Relaxed structures: Bi3GaO

In Bi3GaO, every Ga atom was replaced by Al, Fe or In. Each began in the structure of Bi3GaO, and the atoms and the lattice relaxed within its symmetry.

Bi3GaO (Pm-3m), relaxed in LDA (VASP):
{"group": "Pm-3m", "cell": {"a": 4.883}, "sites": [["Bi", "3c", 0, 0.5, 0.5], ["Ga", "1a", 0, 0, 0], ["O", "1b", 0.5, 0.5, 0.5]]}

Bi3GaO (Pm-3m), relaxed in vdW-DF3-opt1 (Quantum ESPRESSO):
{"group": "Pm-3m", "cell": {"a": 4.958}, "sites": [["Bi", "3c", 0, 0.5, 0.5], ["Ga", "1a", 0, 0, 0], ["O", "1b", 0.5, 0.5, 0.5]]}

Bi3GaO (Pm-3m), relaxed in TPSS (VASP):
{"group": "Pm-3m", "cell": {"a": 4.964}, "sites": [["Bi", "3c", 0, 0.5, 0.5], ["Ga", "1a", 0, 0, 0], ["O", "1b", 0.5, 0.5, 0.5]]}

Bi3AlO (Pm-3m), unstable to distortion according to a learned potential, relaxed in LDA (VASP):
{"group": "Pm-3m", "cell": {"a": 4.866}, "sites": [["Al", "1a", 0, 0, 0], ["Bi", "3c", 0, 0.5, 0.5], ["O", "1b", 0.5, 0.5, 0.5]]}

Bi3AlO (Pm-3m), unstable to distortion according to a learned potential, relaxed in vdW-DF3-opt1 (Quantum ESPRESSO):
{"group": "Pm-3m", "cell": {"a": 4.937}, "sites": [["Al", "1a", 0, 0, 0], ["Bi", "3c", 0, 0.5, 0.5], ["O", "1b", 0.5, 0.5, 0.5]]}

Bi3AlO (Pm-3m), unstable to distortion according to a learned potential, relaxed in TPSS (VASP):
{"group": "Pm-3m", "cell": {"a": 4.933}, "sites": [["Al", "1a", 0, 0, 0], ["Bi", "3c", 0, 0.5, 0.5], ["O", "1b", 0.5, 0.5, 0.5]]}

Bi3AlO (Pm-3m), unstable to distortion according to a learned potential, relaxed in HSE06 (our DFT code):
{"group": "Pm-3m", "cell": {"a": 4.908}, "sites": [["Al", "1a", 0, 0, 0], ["Bi", "3c", 0, 0.5, 0.5], ["O", "1b", 0.5, 0.5, 0.5]]}

Bi3FeO (Pm-3m), spin-polarized, not the ground state, unstable to distortion according to a learned potential, relaxed in PBEsol (our DFT code):
{"group": "Pm-3m", "cell": {"a": 4.824}, "sites": [["Bi", "3c", 0, 0.5, 0.5], ["Fe", "1a", 0, 0, 0], ["O", "1b", 0.5, 0.5, 0.5]]}

Bi3FeO (Pm-3m), spin-polarized, not the ground state, unstable to distortion according to a learned potential, relaxed in LDA (VASP):
{"group": "Pm-3m", "cell": {"a": 4.77}, "sites": [["Bi", "3c", 0, 0.5, 0.5], ["Fe", "1a", 0, 0, 0], ["O", "1b", 0.5, 0.5, 0.5]]}

Bi3FeO (Pm-3m), spin-polarized, not the ground state, unstable to distortion according to a learned potential, relaxed in TPSS (VASP):
{"group": "Pm-3m", "cell": {"a": 4.861}, "sites": [["Bi", "3c", 0, 0.5, 0.5], ["Fe", "1a", 0, 0, 0], ["O", "1b", 0.5, 0.5, 0.5]]}

Bi3InO (Pm-3m), unstable to distortion according to a learned potential, relaxed in r2SCAN (our DFT code):
{"group": "Pm-3m", "cell": {"a": 5.01}, "sites": [["Bi", "3c", 0, 0.5, 0.5], ["In", "1a", 0, 0, 0], ["O", "1b", 0.5, 0.5, 0.5]]}

Bi3InO (Pm-3m), unstable to distortion according to a learned potential, relaxed in PBEsol (our DFT code):
{"group": "Pm-3m", "cell": {"a": 4.968}, "sites": [["Bi", "3c", 0, 0.5, 0.5], ["In", "1a", 0, 0, 0], ["O", "1b", 0.5, 0.5, 0.5]]}

Bi3InO (Pm-3m), unstable to distortion according to a learned potential, relaxed in LDA (VASP):
{"group": "Pm-3m", "cell": {"a": 4.928}, "sites": [["Bi", "3c", 0, 0.5, 0.5], ["In", "1a", 0, 0, 0], ["O", "1b", 0.5, 0.5, 0.5]]}

Bi3InO (Pm-3m), unstable to distortion according to a learned potential, relaxed in TPSS (VASP):
{"group": "Pm-3m", "cell": {"a": 5.005}, "sites": [["Bi", "3c", 0, 0.5, 0.5], ["In", "1a", 0, 0, 0], ["O", "1b", 0.5, 0.5, 0.5]]}

Bi3InO (Pm-3m), unstable to distortion according to a learned potential, relaxed in HSE06 (our DFT code):
{"group": "Pm-3m", "cell": {"a": 4.985}, "sites": [["Bi", "3c", 0, 0.5, 0.5], ["In", "1a", 0, 0, 0], ["O", "1b", 0.5, 0.5, 0.5]]}

Bi3FeO (Pm-3m), held on the lattice of Bi3GaO, spin-polarized, relaxed in r2SCAN (our DFT code):
{"group": "Pm-3m", "cell": {"a": 4.966}, "sites": [["Bi", "3c", 0, 0.5, 0.5], ["Fe", "1a", 0, 0, 0], ["O", "1b", 0.5, 0.5, 0.5]]}

Bi3FeO (Pm-3m), held on the lattice of Bi3GaO, spin-polarized, relaxed in PBEsol (our DFT code):
{"group": "Pm-3m", "cell": {"a": 4.92}, "sites": [["Bi", "3c", 0, 0.5, 0.5], ["Fe", "1a", 0, 0, 0], ["O", "1b", 0.5, 0.5, 0.5]]}

Bi3FeO (Pm-3m), held on the lattice of Bi3GaO, spin-polarized, relaxed in LDA (VASP):
{"group": "Pm-3m", "cell": {"a": 4.882}, "sites": [["Bi", "3c", 0, 0.5, 0.5], ["Fe", "1a", 0, 0, 0], ["O", "1b", 0.5, 0.5, 0.5]]}

Bi3FeO (Pm-3m), held on the lattice of Bi3GaO, spin-polarized, relaxed in TPSS (VASP):
{"group": "Pm-3m", "cell": {"a": 4.964}, "sites": [["Bi", "3c", 0, 0.5, 0.5], ["Fe", "1a", 0, 0, 0], ["O", "1b", 0.5, 0.5, 0.5]]}
